Relaxed crystal structures

KNaS2O7 (P-1), relaxed in r2SCAN:
{"group": "P-1", "cell": {"a": 5.888, "b": 7.162, "c": 7.408, "alpha": 100.95, "beta": 90.67, "gamma": 95.49}, "sites": [["K", "2i", 0.2173, 0.278, 0.4334], ["Na", "2i", 0.1947, 0.1516, 0.9003], ["S", "2i", 0.2811, 0.6711, 0.9039], ["S", "2i", 0.2989, 0.7789, 0.3068], ["O", "2i", 0.1095, 0.8955, 0.3085], ["O", "2i", 0.1077, 0.802, 0.8943], ["O", "2i", 0.2264, 0.4816, 0.7965], ["O", "2i", 0.281, 0.6545, 0.4396], ["O", "2i", 0.2686, 0.6219, 0.1127], ["O", "2i", 0.4795, 0.1154, 0.6951], ["O", "2i", 0.4894, 0.2438, 0.1135]]}

RbNaSe2O7 (P-1), relaxed in r2SCAN:
{"group": "P-1", "cell": {"a": 6.097, "b": 7.56, "c": 7.806, "alpha": 99.94, "beta": 91.2, "gamma": 97.19}, "sites": [["Rb", "2i", 0.1954, 0.2849, 0.4261], ["Na", "2i", 0.1813, 0.1504, 0.8951], ["Se", "2i", 0.2896, 0.6738, 0.9078], ["Se", "2i", 0.317, 0.7892, 0.3196], ["O", "2i", 0.1109, 0.9045, 0.3127], ["O", "2i", 0.1078, 0.8137, 0.9012], ["O", "2i", 0.2175, 0.4732, 0.7968], ["O", "2i", 0.2971, 0.663, 0.4674], ["O", "2i", 0.282, 0.6195, 0.1245], ["O", "2i", 0.4409, 0.0975, 0.6859], ["O", "2i", 0.4595, 0.2365, 0.1118]]}

RbLiS2O7 (P-1), relaxed in r2SCAN:
{"group": "P-1", "cell": {"a": 5.38, "b": 7.603, "c": 7.754, "alpha": 102.42, "beta": 92.13, "gamma": 94.73}, "sites": [["Rb", "2i", 0.1983, 0.2823, 0.4287], ["Li", "2i", 0.1954, 0.1033, 0.8929], ["S", "2i", 0.3038, 0.7067, 0.905], ["S", "2i", 0.2958, 0.7814, 0.2814], ["O", "2i", 0.0772, 0.8828, 0.2867], ["O", "2i", 0.1333, 0.8482, 0.912], ["O", "2i", 0.231, 0.5455, 0.7729], ["O", "2i", 0.293, 0.6627, 0.4038], ["O", "2i", 0.268, 0.6368, 0.0895], ["O", "2i", 0.4699, 0.1087, 0.7158], ["O", "2i", 0.4352, 0.2257, 0.0897]]}

RbLiSe2O7 (P-1), relaxed in r2SCAN:
{"group": "P-1", "cell": {"a": 5.602, "b": 7.743, "c": 8.017, "alpha": 102.35, "beta": 92.65, "gamma": 96.02}, "sites": [["Rb", "2i", 0.1901, 0.2846, 0.4228], ["Li", "2i", 0.1908, 0.1009, 0.8873], ["Se", "2i", 0.3069, 0.6989, 0.9023], ["Se", "2i", 0.3027, 0.7879, 0.296], ["O", "2i", 0.0676, 0.8939, 0.2963], ["O", "2i", 0.1229, 0.8501, 0.9106], ["O", "2i", 0.2236, 0.5197, 0.7604], ["O", "2i", 0.3015, 0.6661, 0.4361], ["O", "2i", 0.2709, 0.6232, 0.0977], ["O", "2i", 0.4445, 0.0898, 0.7058], ["O", "2i", 0.4117, 0.2238, 0.0908]]}

RbNaS2O7 (P-1), relaxed in r2SCAN:
{"group": "P-1", "cell": {"a": 5.918, "b": 7.323, "c": 7.653, "alpha": 101.3, "beta": 90.2, "gamma": 92.95}, "sites": [["Rb", "2i", 0.2282, 0.2746, 0.4311], ["Na", "2i", 0.2126, 0.1368, 0.9002], ["S", "2i", 0.2755, 0.6726, 0.9121], ["S", "2i", 0.2799, 0.7784, 0.3], ["O", "2i", 0.0797, 0.8859, 0.3029], ["O", "2i", 0.099, 0.8035, 0.9054], ["O", "2i", 0.2308, 0.4896, 0.8047], ["O", "2i", 0.2774, 0.6605, 0.431], ["O", "2i", 0.2634, 0.6229, 0.1137], ["O", "2i", 0.5107, 0.1111, 0.7048], ["O", "2i", 0.4997, 0.2445, 0.1029]]}

KNaSe2O7 (P-1), relaxed in r2SCAN:
{"group": "P-1", "cell": {"a": 6.05, "b": 7.399, "c": 7.625, "alpha": 100.35, "beta": 90.98, "gamma": 98.49}, "sites": [["K", "2i", 0.1955, 0.2828, 0.4293], ["Na", "2i", 0.178, 0.155, 0.8961], ["Se", "2i", 0.2894, 0.6718, 0.8974], ["Se", "2i", 0.3187, 0.7883, 0.3226], ["O", "2i", 0.1198, 0.9118, 0.3151], ["O", "2i", 0.1032, 0.8085, 0.8887], ["O", "2i", 0.22, 0.4632, 0.7861], ["O", "2i", 0.2847, 0.6544, 0.469], ["O", "2i", 0.2803, 0.6174, 0.119], ["O", "2i", 0.4302, 0.1008, 0.6771], ["O", "2i", 0.4573, 0.2307, 0.1219]]}

KLiS2O7 (P-1), relaxed in r2SCAN:
{"group": "P-1", "cell": {"a": 5.34, "b": 7.385, "c": 7.486, "alpha": 102.66, "beta": 92.03, "gamma": 95.51}, "sites": [["K", "2i", 0.1941, 0.285, 0.43], ["Li", "2i", 0.1832, 0.1068, 0.8938], ["S", "2i", 0.2999, 0.6989, 0.9015], ["S", "2i", 0.3097, 0.7836, 0.2935], ["O", "2i", 0.0982, 0.8943, 0.2978], ["O", "2i", 0.1224, 0.8392, 0.9073], ["O", "2i", 0.2263, 0.5279, 0.7696], ["O", "2i", 0.2971, 0.6629, 0.4215], ["O", "2i", 0.2728, 0.6319, 0.0953], ["O", "2i", 0.4465, 0.1111, 0.7052], ["O", "2i", 0.4394, 0.2252, 0.0983]]}

KLiSe2O7 (P-1), relaxed in r2SCAN:
{"group": "P-1", "cell": {"a": 5.579, "b": 7.513, "c": 7.75, "alpha": 102.6, "beta": 92.24, "gamma": 96.97}, "sites": [["K", "2i", 0.1909, 0.2862, 0.4236], ["Li", "2i", 0.1796, 0.1043, 0.8873], ["Se", "2i", 0.3031, 0.6911, 0.8979], ["Se", "2i", 0.3144, 0.7903, 0.3079], ["O", "2i", 0.0885, 0.9067, 0.3044], ["O", "2i", 0.1099, 0.8387, 0.9026], ["O", "2i", 0.2241, 0.4986, 0.759], ["O", "2i", 0.2989, 0.6646, 0.4527], ["O", "2i", 0.2753, 0.6188, 0.1031], ["O", "2i", 0.4219, 0.0927, 0.6927], ["O", "2i", 0.4173, 0.2188, 0.0992]]}
